Relaxed structures: amorphous SiO2/HfO2 with an oxide layer of 75% Mo and 25% Al

Each slab has the added oxide between SiO2 below and HfO2 above. Learned potentials melted, quenched and relaxed it. DFT then relaxed only its middle, for up to 12 steps.

A slab (Al2Hf24Mo6O117Si24), relaxed in r2SCAN:
173
Lattice="10.5 0 0 0 10.5 0 0 0 30" pbc="T T F"
O 7.487 4.775 5.068
O 4.785 4.361 5.177
O 6.222 2.207 5.34
O 2.153 3.563 5.537
O 9.976 4.324 5.501
O 9.567 6.902 5.533
Si 6.265 3.812 5.626
O 0.274 1.742 5.827
Si 8.825 5.439 5.831
O 1.538 8.068 5.753
O 9.984 9.557 5.922
O 6.051 10.086 5.9
O 8.296 1.01 5.994
Si 0.625 3.317 6.071
Si 3.409 4.463 6.06
O 2.889 5.972 6.082
O 4.306 8.141 6.157
Si 6.728 1.001 6.324
Si 10.488 8.053 6.271
Si 9.77 0.587 6.415
Si 2.859 7.511 6.522
Si 5.507 8.925 6.903
O 6.395 3.799 7.247
O 8.242 5.737 7.317
O 6.797 7.999 7.341
O 0.604 3.731 7.626
O 3.838 4.085 7.594
O 0.049 7.833 7.923
O 9.853 0.628 8.021
O 6.477 1.127 7.952
Si 7.15 6.618 8.134
O 2.609 7.785 8.105
O 4.895 9.647 8.222
Si 5.287 4.387 8.256
O 5.663 5.964 8.322
Si 1.276 8.271 8.896
Si 5.658 0.283 9.061
O 1.306 9.871 9.144
Si 0.676 3.425 9.166
Si 0.377 0.673 9.29
O 1.373 1.959 9.279
O 7.864 6.695 9.593
O 5.439 3.704 9.709
O 4.605 1.234 9.848
O 9.671 3.281 9.818
O 1.574 4.612 9.78
O 6.691 9.988 10.027
O 1.114 7.695 10.411
O 10.018 0.883 10.669
Si 4.708 2.631 10.692
O 3.635 6.051 10.817
Si 2.596 4.803 11.019
Si 9.463 2.344 11.168
O 3.358 3.378 11.19
Si 8.232 6.648 11.17
O 5.429 8.099 11.42
Si 6.708 9.135 11.411
O 9.635 5.9 11.581
O 8.056 8.227 11.597
O 8.032 2.026 11.827
Si 4.306 7.04 11.944
O 5.508 2.233 12.028
O 7.141 5.78 11.977
Mo 1.399 8.431 12.148
O 10.251 3.29 12.249
O 1.369 10.108 12.164
O 1.622 5.171 12.266
Si 0.036 4.88 12.5
O 6.643 10.304 12.532
O 3.128 7.929 12.618
Si 6.76 1.43 12.65
O 4.851 6.055 13.096
O 0.286 7.904 13.3
Si 6.415 5.746 13.416
O 6.573 4.207 13.931
O 10.326 5.11 14.095
O 6.775 1.667 14.264
O 6.914 6.771 14.525
O 3.464 10.245 14.705
O 8.743 10.406 14.961
O 5.987 9.667 15.495
O 4.657 2.905 15.645
Mo 6.248 3.423 15.597
O 1.983 5.97 15.611
Mo 7.361 0.362 15.791
Mo 10.202 5.348 15.924
Mo 4.105 9.458 16.036
O 8.667 4.674 16.136
Al 6.347 6.792 16.177
O 4.655 7.476 16.254
O 6.191 4.988 16.475
O 10.063 7.062 16.46
O 7.236 2.189 16.556
O 2.544 8.52 16.582
Mo 2.836 6.671 16.912
O 0.537 4.521 17.259
O 7.421 7.505 17.282
O 4.13 0.041 17.417
O 7.76 10.343 17.446
O 3.911 5.347 17.494
Al 9.015 7.596 17.791
O 1.864 6.605 18.48
O 9.258 6.277 19.022
O 9.485 8.81 19.038
O 2.284 1.109 19.242
O 9.431 0.893 19.322
O 5.865 1.001 19.278
O 5.964 3.714 19.264
O 9.325 3.779 19.326
O 5.962 6.204 19.306
O 5.809 9.033 19.332
O 2.358 9.109 19.343
O 2.398 4.018 19.374
Hf 0.564 4.948 19.373
Hf 4.324 4.93 19.442
Hf 7.542 10.362 19.51
Hf 7.614 5.019 19.645
Hf 4.105 10.372 19.564
Hf 0.674 10.411 19.671
O 3.929 6.532 20.65
Hf 5.844 7.656 20.732
Hf 5.874 2.365 20.795
Hf 9.38 2.364 20.79
Hf 2.371 2.488 20.767
O 0.648 6.495 20.784
Hf 9.378 7.628 20.781
Hf 2.321 7.723 20.756
O 4.084 1.285 21.027
O 7.627 1.269 21.027
O 0.653 1.271 21.144
O 7.695 6.487 21.057
O 7.703 9.023 21.137
O 0.596 3.792 21.175
O 4.184 3.789 21.215
O 0.542 9.05 21.228
O 4.104 9.02 21.244
O 7.608 3.791 21.258
O 2.371 2.644 22.894
O 5.873 2.641 22.892
O 9.368 2.643 22.891
O 2.375 7.894 22.898
O 5.868 7.892 22.892
O 9.37 7.892 22.894
O 2.371 5.172 23.088
O 5.871 5.17 23.086
O 9.371 5.171 23.088
O 2.37 10.422 23.09
O 5.869 10.421 23.091
O 9.37 10.419 23.088
Hf 0.62 4.059 23.376
Hf 4.12 4.058 23.374
Hf 7.62 4.058 23.375
Hf 0.62 9.309 23.379
Hf 4.119 9.307 23.38
Hf 7.618 9.308 23.376
Hf 2.37 1.395 24.478
Hf 5.87 1.395 24.479
Hf 9.369 1.395 24.476
Hf 2.372 6.643 24.48
Hf 5.871 6.644 24.476
Hf 9.371 6.644 24.479
O 0.617 2.691 24.849
O 0.619 0.25 24.903
O 4.118 0.248 24.905
O 7.62 0.249 24.901
O 4.121 2.69 24.85
O 7.62 2.692 24.852
O 0.621 5.498 24.903
O 4.122 5.497 24.901
O 7.621 5.499 24.9
O 0.619 7.94 24.854
O 4.123 7.939 24.856
O 7.618 7.941 24.851

A slab (Al2Hf24Mo6O117Si24), relaxed in r2SCAN:
173
Lattice="10.5 0 0 0 10.5 0 0 0 30" pbc="T T F"
O 8.751 1.072 5.124
O 0.899 1.515 5.241
O 9.747 3.645 5.332
O 7.981 8.925 5.402
O 6.188 0.344 5.602
O 9.071 6.394 5.608
O 3.649 1.097 5.656
Si 9.928 2.061 5.712
Si 7.746 10.481 5.841
O 7.373 4.471 5.98
Si 8.949 4.845 6.113
Si 2.13 1.106 6.239
Si 8.864 7.868 6.283
O 10.311 8.581 6.362
Si 5.07 1.144 6.454
O 5.533 2.681 6.62
O 1.906 10.106 6.816
Si 6.373 3.944 7.131
O 9.815 1.931 7.341
O 8.029 0.079 7.447
O 2.064 2.247 7.373
O 5.334 5.141 7.472
Si 0.784 9.171 7.499
O 9.45 4.824 7.67
O 8.181 7.773 7.768
O 4.922 0.519 7.954
O 1.421 7.861 8.185
Si 9.256 0.728 8.28
O 7.304 3.575 8.425
O 10.433 10.126 8.511
O 3.167 4.187 8.621
Si 4.35 5.271 8.74
Si 2.384 2.801 8.836
O 3.718 6.763 8.82
Si 8.484 4.566 8.954
Si 7.755 7.491 9.303
O 7.728 5.907 9.426
Si 2.241 7.169 9.428
Si 4.682 0.905 9.5
O 3.473 1.94 9.632
O 8.684 1.183 9.691
O 1.246 3.186 9.889
O 6.284 7.892 9.947
O 5.182 4.714 10.027
O 1.441 5.893 10.056
O 6.034 1.465 10.163
O 9.285 4.09 10.198
O 4.004 10.157 10.246
O 8.846 8.148 10.344
O 2.514 8.149 10.715
Si 7.52 1.344 10.815
Si 1.546 4.47 10.876
Si 3.523 9.205 11.412
Si 4.636 4.789 11.542
Si 5.862 7.569 11.514
O 3.046 4.437 11.553
O 7.465 10.498 11.711
O 7.98 2.495 11.812
Al 9.261 3.635 11.837
O 4.882 6.342 11.885
Si 8.77 7.883 11.949
O 0.469 4.213 12.059
O 4.904 8.739 12.09
O 9.88 6.725 12.268
O 7.264 7.359 12.302
O 5.546 3.952 12.604
O 2.677 9.835 12.728
O 9.075 9.079 12.987
Si 7.959 10.264 13.238
O 8.964 4.394 13.495
Mo 10.214 5.643 13.737
O 1.135 7.896 13.954
O 8.658 0.946 14.13
Si 5.338 3.696 14.197
O 6.651 10.03 14.173
O 3.735 3.706 14.281
O 1.421 5.137 14.262
Mo 2.086 9.215 14.367
O 6.029 2.401 14.816
O 9.604 6.489 15.041
Si 2.412 4.118 15.068
O 5.847 4.924 15.215
O 3.371 8.301 15.236
O 0.767 10.265 15.325
O 1.658 2.749 15.384
Hf 7.201 0.943 15.504
O 3.196 0.179 15.591
Al 1.803 1.18 15.988
O 2.913 5.033 16.332
O 8.096 9.582 16.276
Mo 4.261 9.418 16.698
O 5.51 0.151 16.811
O 7.962 3.834 16.834
Mo 6.797 5.052 16.806
O 7.695 6.552 16.832
O 5.391 8.026 16.834
O 0.332 4.734 16.971
O 8.631 1.358 17.059
Hf 9.852 10.243 17.055
O 1.368 7.22 17.346
O 1.174 1.078 17.586
Mo 1.658 5.545 17.633
Hf 7.28 8.442 17.659
O 9.35 8.408 18.043
O 3.351 9.261 18.193
O 6.065 5.009 18.456
O 6.42 2.126 18.611
O 2.49 3.998 18.763
O 3.6 1.459 18.892
O 9.76 0.295 18.954
O 3.253 6.399 19.038
O 6.98 9.922 19.032
Hf 8.473 1.91 19.128
O 10.22 2.906 19.228
Hf 1.607 2.228 19.287
O 0.18 5.72 19.388
O 7.262 7.307 19.537
Mo 5.075 1.909 19.718
Hf 9.659 7.453 19.749
Hf 2.965 8.029 20.039
O 0.873 8.625 20.055
O 8.071 3.759 20.161
Hf 6.836 5.417 20.39
O 4.775 3.443 20.522
Hf 3.164 4.955 20.564
O 4.787 8.601 20.599
Hf 10.096 4.365 20.697
Hf 6.681 9.187 20.794
Hf 10.319 10.248 20.753
O 1.44 0.979 20.906
O 5.462 0.745 21.003
O 1.522 3.694 20.971
O 8.802 8.823 20.988
O 8.694 1.112 21.054
O 5.069 5.945 21.116
O 8.756 6.042 21.117
O 2.033 6.526 21.188
O 3.391 4.967 22.758
O 6.892 4.969 22.756
O 10.399 4.975 22.761
O 3.393 10.219 22.753
O 6.896 10.218 22.754
O 10.391 10.224 22.756
O 6.896 2.245 22.95
O 10.394 2.252 22.947
O 10.396 7.5 22.95
O 3.394 2.245 22.95
O 3.394 7.494 22.952
O 6.896 7.495 22.951
Hf 1.642 1.134 23.236
Hf 5.143 1.132 23.237
Hf 8.646 1.133 23.239
Hf 1.644 6.382 23.244
Hf 5.144 6.381 23.241
Hf 8.646 6.383 23.24
Hf 3.393 3.717 24.341
Hf 6.895 3.716 24.339
Hf 10.395 3.718 24.342
Hf 3.395 8.968 24.338
Hf 6.896 8.968 24.339
Hf 10.395 8.97 24.34
O 1.644 5.011 24.721
O 5.143 5.01 24.714
O 8.642 5.01 24.711
O 1.643 10.262 24.708
O 5.144 10.26 24.71
O 8.643 10.261 24.714
O 1.642 2.568 24.765
O 5.145 2.568 24.764
O 8.646 2.569 24.767
O 1.644 7.822 24.768
O 5.145 7.819 24.764
O 8.646 7.819 24.767

A slab (Al2Hf24Mo6O117Si24), relaxed in r2SCAN:
173
Lattice="10.5 0 0 0 10.5 0 0 0 31" pbc="T T F"
O 8.5 3.417 5.224
O 6.526 1.433 5.743
Si 7.221 2.867 6.144
O 3.839 0.305 6.312
O 5.876 3.805 6.357
Si 9.366 3.855 6.614
Si 5.399 0.698 6.709
O 0.466 3.497 6.834
O 9.153 5.465 6.766
O 6.089 9.77 6.977
O 1.533 9.385 7.163
Si 2.679 0.043 7.46
O 8.234 2.994 7.496
O 3.312 3.668 7.457
O 7.688 7.738 7.554
O 1.906 1.447 7.692
Si 4.943 3.433 7.668
Si 1.785 3.06 7.759
O 5.182 1.82 7.899
Si 8.811 6.591 7.887
O 10.291 7.312 8.079
Si 6.584 8.789 8.144
Si 1.046 8.331 8.342
O 5.672 4.279 8.847
O 2.461 7.602 8.786
O 5.242 8.067 8.767
O 3.459 9.999 8.806
O 8.081 5.749 9.084
O 7.314 9.8 9.193
O 1.367 3.552 9.255
Si 3.756 8.474 9.338
O 0.505 9.265 9.556
Si 6.738 5.129 9.743
O 7.363 1.649 10.15
O 0.764 1.19 10.502
O 5.787 6.183 10.504
Si 7.565 0.104 10.58
Si 1.427 2.66 10.649
O 7.512 4.236 10.82
Si 0.17 10.209 10.807
O 3.958 8.106 10.919
O 2.998 2.494 11.045
O 9.072 10.286 11.047
Si 7.131 2.775 11.279
Si 4.933 6.98 11.591
O 5.563 2.881 11.655
O 0.63 3.466 11.781
O 6.554 10.356 11.866
O 0.809 9.474 12.098
Si 4.11 2.48 12.216
O 8.136 2.392 12.475
O 6.083 7.697 12.51
O 4.164 6.01 12.599
O 4.316 0.986 12.801
Si 5.735 0.31 13.217
Si 0.583 4.251 13.187
O 1.784 5.325 13.221
O 9.652 4.96 13.321
O 3.705 3.526 13.375
Si 3.324 5.083 13.616
Si 1.087 9.783 13.658
O 1.136 0.896 13.775
Si 7.911 2.248 14.067
O 2.542 9.17 14.072
O 6.585 1.318 14.18
O 7.822 6.361 14.239
Mo 6.711 7.786 14.227
O 5.255 9.554 14.171
O 7.783 9.248 14.385
O 0.744 3.301 14.488
O 10.365 9.283 14.63
O 9.234 1.544 14.68
O 7.709 3.735 14.686
Si 8.721 5.026 14.65
Si 0.357 1.787 14.888
O 3.614 5.469 15.16
O 5.63 7.32 15.42
O 0.993 6.931 15.475
Mo 3.732 9.709 15.501
O 3.734 0.852 15.724
O 9.501 5.204 16.01
Mo 8.984 9.37 15.987
O 0.743 1.369 16.353
O 8.255 7.919 16.498
O 2.017 9.42 16.501
O 8.266 0.18 16.907
O 4.449 3.366 16.875
Mo 1.25 7.709 16.926
O 4.469 8.991 16.942
Mo 3.659 4.862 16.978
O 10.38 9.185 17.325
O 2.023 4.518 17.443
O 2.866 7.114 17.438
Al 1.03 0.228 17.632
O 8.941 3.095 17.754
Hf 9.814 4.814 17.988
O 6.397 1.755 18.187
O 4.791 5.818 18.205
O 0.194 6.833 18.166
Al 4.302 7.736 18.372
Hf 8.46 1.501 18.629
O 8.351 6.01 18.65
O 2.388 0.242 18.703
O 10.262 0.727 18.791
O 5.98 7.883 18.882
O 4.913 10.268 19.376
Mo 5.339 1.515 19.581
Hf 9.218 7.695 19.55
O 0.357 4.306 19.657
Hf 6.432 5.868 19.677
O 8.301 9.657 19.702
O 4.349 3.012 19.779
O 3.51 8.154 19.964
O 7.176 4.053 20.122
O 0.443 8.862 20.103
Hf 6.479 9.062 20.419
Hf 2.811 10.169 20.477
O 8.902 1.821 20.662
O 7.525 7.332 20.689
Hf 10.083 0.179 20.837
O 6.55 1.266 20.861
O 10.013 6.548 21.022
O 5.044 5.986 21.083
O 1.329 0.754 21.278
O 4.003 1.054 21.335
Hf 0.538 4.766 21.483
Hf 7.633 3.052 21.72
O 1.994 6.364 21.842
Hf 3.918 2.918 21.88
Hf 3.867 7.337 21.857
Hf 0.647 7.935 21.934
O 5.42 8.835 22.072
O 2.198 3.793 22.243
O 9.299 4.038 22.293
O 2.391 8.957 22.251
O 9.57 9.291 22.273
O 5.724 3.582 22.353
O 0.505 2.55 23.964
O 4.002 2.542 23.965
O 7.499 2.546 23.968
O 0.503 7.799 23.965
O 4.004 7.794 23.956
O 7.503 7.798 23.961
O 0.502 5.076 24.162
O 4.003 5.068 24.152
O 7.504 5.072 24.155
O 0.505 10.326 24.151
O 4.005 10.321 24.159
O 7.505 10.325 24.154
Hf 2.25 3.957 24.447
Hf 5.753 3.953 24.446
Hf 9.254 3.96 24.449
Hf 2.253 9.208 24.443
Hf 5.755 9.207 24.443
Hf 9.255 9.209 24.443
Hf 0.505 1.293 25.545
Hf 4.004 1.291 25.549
Hf 7.504 1.291 25.549
Hf 0.504 6.546 25.549
Hf 4.004 6.541 25.54
Hf 7.504 6.544 25.544
O 2.25 2.585 25.921
O 5.749 2.586 25.925
O 9.256 2.585 25.919
O 2.256 7.836 25.916
O 5.753 7.836 25.914
O 9.253 7.838 25.917
O 2.252 0.143 25.972
O 5.757 0.144 25.97
O 9.255 0.143 25.971
O 2.256 5.395 25.973
O 5.754 5.395 25.966
O 9.251 5.396 25.978

A slab (Al2Hf24Mo6O117Si24), relaxed in r2SCAN:
173
Lattice="10.5 0 0 0 10.5 0 0 0 30" pbc="T T F"
O 1.021 2.878 5.22
O 8.848 3.365 5.2
O 8.934 8.699 5.348
O 9.662 0.844 5.351
O 3.728 3.622 5.386
O 1.872 5.429 5.407
O 8.555 5.945 5.43
O 5.6 1.878 5.688
Si 10.038 2.383 5.74
O 6.349 4.383 5.682
Si 2.183 3.877 5.816
Si 7.954 4.515 5.946
O 3.03 7.819 6.034
Si 5.149 3.364 6.134
Si 9.135 7.288 6.149
Si 8.817 10.15 6.082
O 4.617 9.996 6.203
O 7.244 10.468 6.199
O 0.26 7.228 6.327
Si 1.817 6.752 6.362
Si 5.798 0.552 6.579
Si 4.233 8.568 6.869
O 5.679 7.827 7.064
O 10.024 2.492 7.368
O 2.139 3.711 7.436
O 8.223 7.359 7.508
O 8.171 4.303 7.562
O 9.385 9.998 7.584
O 4.959 3.397 7.762
O 2.187 6.271 7.874
O 5.723 0.973 8.161
Si 6.803 7.678 8.233
Si 9.48 3.697 8.31
O 0.044 4.913 8.412
O 3.749 8.803 8.383
O 1.15 9.013 8.381
Si 1.66 4.864 8.469
Si 5.276 2.33 8.927
Si 10.202 9.527 8.865
O 6.957 9.09 8.966
O 6.18 6.657 9.277
Si 2.477 8.925 9.323
O 10.444 0.554 9.576
O 9.029 3.008 9.837
O 4.033 1.934 9.863
O 6.436 2.865 9.901
O 2.101 4.49 9.958
O 9.636 8.602 10.043
O 7.831 0.692 10.075
O 2.699 10.248 10.22
O 2.429 7.652 10.285
Si 9.287 1.252 10.396
Si 6.904 9.871 10.367
O 4.584 4.996 10.475
Si 5.871 5.964 10.693
O 5.378 10.277 10.677
Si 3.977 0.579 10.762
Si 7.553 3.568 10.781
O 7.269 5.112 10.823
Si 3.15 4.724 11.186
O 7.591 9.018 11.545
Si 2.195 7.493 11.882
O 9.527 1.244 11.974
O 5.544 6.849 11.969
Mo 9.305 8.272 12.043
O 3.346 3.431 12.129
O 2.58 5.93 12.106
O 0.659 7.884 12.145
O 3.715 0.855 12.33
O 7.888 3.116 12.257
O 8.765 6.733 12.368
O 3.175 8.437 12.738
O 7.084 0.85 13.049
Si 8.408 1.786 13.085
O 0.947 2.76 13.112
Mo 2.523 2.376 13.489
O 9.344 9.17 13.6
O 5.356 9.419 13.637
Al 3.581 9.964 13.575
Hf 5.025 7.27 13.852
O 2.375 0.691 14.216
Si 6.279 0.117 14.263
O 8.95 1.966 14.55
O 6.461 6.242 14.621
O 3.66 6.229 14.74
O 2.932 3.382 14.912
O 5.257 1.135 14.993
O 3.479 9.109 15.236
O 7.397 9.848 15.159
O 0.562 5.825 15.431
O 0.607 9.786 15.456
Mo 9.222 9.554 15.621
Al 3.329 4.941 15.815
Hf 6.809 5.046 16.163
O 8.834 4.574 16.333
Mo 2.286 9.961 16.273
O 4.845 4.279 16.434
O 9.15 8.03 16.375
O 6.89 2.868 16.529
Hf 8.884 2.506 16.631
O 0.378 3.22 16.731
O 9.203 0.378 16.775
O 3.056 0.986 16.822
Hf 4.933 2.179 16.765
Mo 0.297 5.005 16.879
O 2.292 4.999 17.292
O 6.954 6.382 17.453
O 2.107 8.942 17.592
O 7.239 9.086 17.701
O 5.784 0.729 17.82
O 10.081 5.924 18.349
O 8.928 2.354 18.593
Hf 8.256 7.362 18.596
O 4.225 2.755 18.737
O 9.552 8.831 18.934
Mo 6.255 9.843 18.911
O 4.553 9.228 18.964
Hf 3.319 4.538 19.294
O 4.876 5.685 19.279
O 6.727 8.092 19.934
O 1.561 5.072 20.024
O 7.996 5.906 20.033
O 6.836 0.546 20.171
O 1.733 9.299 20.233
Hf 8.469 2.165 20.439
O 6.774 3.197 20.48
Hf 5.112 2.225 20.585
Hf 10.219 5.521 20.553
Hf 10.343 9.264 20.619
Hf 6.066 6.283 20.675
Hf 3.559 9.153 20.693
O 9.435 0.477 21.122
O 4.024 3.812 21.108
O 9.477 3.792 21.135
O 4.15 0.486 21.155
O 4.304 7.39 21.215
O 9.822 7.395 21.182
O 0.29 2.163 22.797
O 5.543 2.166 22.816
O 0.291 5.658 22.8
O 5.541 5.664 22.815
O 0.291 9.163 22.798
O 5.543 9.159 22.815
O 3.015 2.162 23.003
O 8.262 2.159 23
O 3.017 5.658 23.006
O 8.261 5.66 22.994
O 3.017 9.163 23.005
O 8.262 9.159 22.991
Hf 4.131 0.412 23.298
Hf 9.379 0.409 23.277
Hf 4.133 3.909 23.302
Hf 9.38 3.91 23.278
Hf 4.134 7.411 23.299
Hf 9.381 7.409 23.278
Hf 1.538 2.159 24.386
Hf 6.798 2.158 24.398
Hf 1.542 5.657 24.388
Hf 6.798 5.659 24.395
Hf 1.542 9.16 24.386
Hf 6.8 9.157 24.393
O 0.246 0.415 24.752
O 2.688 0.41 24.819
O 5.502 0.412 24.77
O 7.946 0.404 24.811
O 0.248 3.909 24.753
O 2.69 3.907 24.823
O 5.504 3.913 24.775
O 7.946 3.91 24.811
O 0.249 7.41 24.753
O 2.689 7.41 24.815
O 5.502 7.411 24.775
O 7.947 7.409 24.809

A slab (Al2Hf24Mo6O117Si24), relaxed in r2SCAN:
173
Lattice="10.5 0 0 0 10.5 0 0 0 30" pbc="T T F"
O 0.058 4.29 5.008
O 0.013 8.662 5
O 9.067 2.102 5.117
O 8.322 10.027 5.079
O 1.52 6.485 5.251
O 8.272 7.332 5.274
O 2.578 8.879 5.34
O 6.614 1.457 5.398
O 2.605 4.09 5.373
O 8.034 4.657 5.471
Si 9.034 8.709 5.65
Si 9.26 3.594 5.677
Si 1.323 4.971 5.748
Si 1.286 8.006 5.729
Si 8.101 0.973 5.753
O 4.821 10.1 5.763
O 4.25 2.17 5.857
O 4.728 7.453 5.894
O 4.949 4.838 6.196
Si 3.943 8.838 6.19
Si 5.319 1.043 6.253
Si 3.852 3.66 6.286
Si 8.076 6.075 6.277
Si 5.199 6.271 6.9
O 6.773 6.34 7.161
O 9.481 3.463 7.294
O 1.049 8.034 7.341
O 9.126 8.83 7.274
O 8.233 0.871 7.376
O 1.112 4.947 7.376
O 9.29 6.03 7.359
O 5.707 0.946 7.844
O 3.523 3.583 7.846
O 3.565 8.89 7.769
Si 10.117 4.784 7.998
O 4.507 6.543 8.348
Si 10.39 8.672 8.277
Si 7.152 0.854 8.595
O 1.491 1.993 8.623
O 0.378 10.147 8.653
Si 2.96 2.606 8.989
Si 3.889 7.895 9.017
Si 0.665 0.938 9.527
O 7.289 10.055 9.518
O 7.34 2.133 9.589
O 10.238 4.589 9.57
O 10.087 7.854 9.645
O 9.835 1.686 9.942
O 4.848 8.832 9.922
O 2.78 7.339 10.11
O 3.741 2.224 10.229
Si 8.493 2.041 10.733
O 1.534 0.578 10.793
Si 9.777 4.644 11.128
Si 9.429 7.586 11.127
Si 7.427 9.916 11.133
O 8.991 6.034 11.254
O 8.122 8.5 11.308
O 8.746 3.441 11.485
Si 4.722 9.06 11.527
O 3.215 5.057 11.578
Si 3.178 6.71 11.584
O 8.163 0.761 11.694
O 6.077 9.773 11.996
O 3.548 10.016 12.002
O 0.597 4.525 12.063
O 4.472 7.544 12.086
Si 2.216 0.367 12.216
O 10.301 7.901 12.405
Si 1.999 5.018 12.722
O 2.058 6.678 12.809
O 6.37 5.798 13.001
O 2.537 1.754 13.065
O 1.162 10.119 13.11
Al 0.015 9.015 13.661
O 10.488 2.606 14.018
O 2.289 4.3 14.15
O 3.599 8.345 14.535
O 9.113 9.78 14.464
Mo 1.527 2.263 14.558
Mo 6.403 6.208 14.612
O 6.693 7.985 14.714
O 6.246 0.268 14.903
O 8.026 5.394 15.108
Al 7.481 9.515 15.099
O 4.92 5.503 15.305
O 0.755 8.514 15.264
O 1.281 0.736 15.441
O 4.203 2.671 15.384
Mo 2.5 8.186 15.787
Mo 5.598 1.651 15.905
O 6.896 2.703 16.091
O 1.81 3.122 16.272
Hf 3.31 4.518 16.281
Hf 10.024 10.407 16.388
O 2.665 6.5 16.48
O 10.091 4.436 16.707
O 8.106 9.479 16.79
O 9.845 1.75 16.887
Mo 8.65 5.387 16.862
O 2.977 9.443 16.923
O 6.844 6.46 17.301
O 9.352 6.919 17.365
O 5.134 0.927 17.474
O 4.685 4.127 17.88
Hf 0.515 2.891 18.003
O 0.439 9.8 17.978
O 7.836 4.206 18.058
O 2.229 4.525 18.25
Hf 7.797 8.164 18.393
O 7.253 1.466 18.749
O 2.19 1.78 18.699
Hf 2.195 10.103 18.828
Hf 6.165 5.305 18.942
O 6.083 9.012 19.125
O 2.768 8.149 19.183
Hf 3.527 3.154 19.299
O 10.017 4.132 19.314
Mo 5.871 0.544 19.426
O 9.932 1.614 19.477
O 4.694 6.478 19.542
Hf 2.44 6.175 19.614
O 8.883 9.176 19.633
O 4.056 10.22 19.638
O 7.86 6.475 19.72
Hf 8.356 2.948 19.753
O 0.61 6.672 19.925
O 4.874 1.919 20.069
O 6.483 3.899 20.312
Hf 4.372 8.374 20.44
Hf 9.547 5.725 20.611
Hf 9.907 10.475 20.638
O 1.394 10.242 20.734
O 2.787 4.176 20.811
O 6.675 0.268 20.945
O 8.628 4 21.433
O 3.045 6.989 21.386
O 8.932 1.311 21.907
O 1.01 1.942 22.249
O 3.909 9.515 22.172
O 0.668 5.251 22.297
O 8.936 6.298 22.41
O 5.519 5.512 22.526
O 9.108 9.129 22.466
O 6.423 8.887 22.607
Hf 2.312 0.336 22.807
Hf 2.027 3.681 22.772
Hf 7.011 3.994 22.793
Hf 7.453 0.232 22.875
O 6.316 2.072 22.948
Hf 1.919 6.943 23.029
O 1.46 8.912 23.143
O 3.339 2.232 23.299
Hf 7.59 7.416 23.555
Hf 10.01 1.917 23.717
O 8.644 3.412 23.839
O 2.955 5.138 23.778
Hf 9.799 5.225 23.935
Hf 4.798 9.052 24.01
O 7.521 5.488 24.241
O 3.502 7.466 24.236
Hf 10.183 9.196 24.176
O 0.831 0.468 24.328
Hf 4.809 5.725 24.341
O 8.833 0.374 24.383
Hf 4.925 1.823 24.38
O 0.607 3.606 24.36
O 0.382 6.885 24.421
O 3.603 0.115 24.54
O 6.117 0.133 24.501
O 5.887 7.438 24.774
O 5.256 3.773 24.855
O 8.649 8.174 24.948
